Relaxed surfaces of Hf6ON2 (P-31m)

Miller indices refer to the conventional cell with roughly a = 5.5 Å, c = 5.2 Å. A slab's termination, or an adsorbate's site, needn't be the most stable one. Unless it was free, the lattice is the bulk crystal's, which may come from another functional.

A (2-1-11) slab (30 Hf, 10 N and 5 O atoms), relaxed in r2SCAN:
45
Lattice="7.5909 0 0 1.439 7.4532 0 0 0 25.221" pbc="T T F"
Hf 2.202 1.818 7.589
Hf 7.794 4.305 7.624
O 5.569 4.597 7.627
Hf 5.705 6.836 7.624
N 7.614 2.099 7.663
N 3.504 7.078 7.663
Hf 5.402 2.327 7.981
Hf 3.309 4.863 7.981
Hf 8.871 7.322 7.952
Hf 7.798 2.289 10
Hf 5.745 4.742 10.001
Hf 3.726 7.223 10
O 0.002 0.002 10.149
N 5.54 2.475 10.155
N 3.48 4.971 10.155
Hf 3.285 2.711 10.3
Hf 5.309 0.231 10.363
Hf 1.233 5.169 10.363
Hf 5.758 2.641 12.41
Hf 3.685 5.153 12.41
Hf 0.195 0.161 12.458
N 5.538 0.399 12.611
O 3.49 2.88 12.611
N 1.442 5.361 12.611
Hf 3.294 0.607 12.811
Hf 1.221 3.12 12.811
Hf 6.784 5.6 12.763
Hf 5.746 0.591 14.858
Hf 3.694 3.049 14.921
Hf 1.67 5.53 14.858
N 3.499 0.79 15.066
N 1.439 3.286 15.066
O 6.977 5.759 15.072
Hf 1.234 1.019 15.22
Hf 6.772 3.471 15.221
Hf 4.692 5.991 15.221
Hf 3.67 0.898 17.24
Hf 1.577 3.433 17.24
Hf 7.138 5.891 17.269
O 1.41 1.164 17.594
Hf 6.776 1.455 17.597
N 6.956 3.662 17.558
Hf 4.777 3.943 17.632
N 4.914 6.136 17.558
Hf 2.714 6.378 17.597

A (2-1-12) slab (36 Hf, 12 N and 6 O atoms), relaxed in r2SCAN:
54
Lattice="7.5909 0 0 0 9.6642 0 0 0 25.1578" pbc="T T F"
Hf 0.513 0 7.708
Hf 0.434 3.165 7.71
Hf 0.434 6.499 7.71
N 2.077 1.605 7.821
O 2.1 4.832 7.805
N 2.077 8.06 7.821
Hf 3.534 0 8.186
Hf 3.555 3.199 8.229
Hf 3.555 6.466 8.229
Hf 6.014 4.832 9.391
Hf 5.994 1.643 9.456
Hf 5.994 8.021 9.456
O 0.01 0 9.8
N 0.002 3.213 9.775
N 0.002 6.451 9.775
Hf 1.582 1.624 10.123
Hf 1.546 4.832 10.1
Hf 1.582 8.041 10.123
Hf 3.981 0 11.258
Hf 3.949 3.203 11.293
Hf 3.949 6.461 11.293
N 5.52 1.615 11.659
O 5.519 4.832 11.655
N 5.52 8.05 11.659
Hf 7.114 3.201 11.946
Hf 7.114 6.463 11.946
Hf 7.082 0 11.982
Hf 1.916 1.631 13.212
Hf 1.948 4.832 13.176
Hf 1.916 8.033 13.212
O 3.511 0 13.503
N 3.51 3.217 13.499
N 3.51 6.447 13.499
Hf 5.081 1.629 13.865
Hf 5.049 4.832 13.899
Hf 5.081 8.035 13.865
Hf 7.448 3.209 15.034
Hf 7.448 6.456 15.034
Hf 7.484 0 15.057
N 1.437 1.619 15.383
O 1.429 4.832 15.358
N 1.437 8.046 15.383
Hf 3.036 3.189 15.702
Hf 3.036 6.475 15.702
Hf 3.016 0 15.766
Hf 5.474 1.634 16.929
Hf 5.474 8.031 16.929
Hf 5.496 4.832 16.972
N 6.953 3.227 17.337
N 6.953 6.437 17.337
O 6.93 0 17.353
Hf 1.005 1.667 17.448
Hf 1.005 7.998 17.448
Hf 0.926 4.832 17.45

A (10-11) slab (18 Hf, 6 N and 3 O atoms), relaxed in r2SCAN:
27
Lattice="5.5796 0 0 2.7898 7.0596 0 0 0 24.9165" pbc="T T F"
Hf 4.79 6.306 7.62
N 5.754 4.474 7.878
Hf 6.515 2.471 8.187
Hf 7.497 5.385 8.762
O 2.71 3.301 8.974
Hf 3.694 1.217 9.265
Hf 4.644 4.245 9.845
N 5.581 2.217 10.087
Hf 0.932 0.15 10.357
Hf 1.85 3.134 11.067
N 2.8 1.09 11.274
Hf 6.487 6.105 11.55
Hf 4.645 2.067 12.163
O 0 0 12.458
Hf 3.724 4.992 12.753
Hf 1.882 0.955 13.367
N 5.57 5.969 13.642
Hf 6.519 3.926 13.85
Hf 7.438 6.909 14.56
N 2.788 4.843 14.829
Hf 3.726 2.815 15.071
Hf 4.675 5.843 15.651
O 5.659 3.758 15.943
Hf 0.873 1.675 16.154
Hf 1.854 4.588 16.73
N 2.615 2.585 17.038
Hf 3.58 0.754 17.297
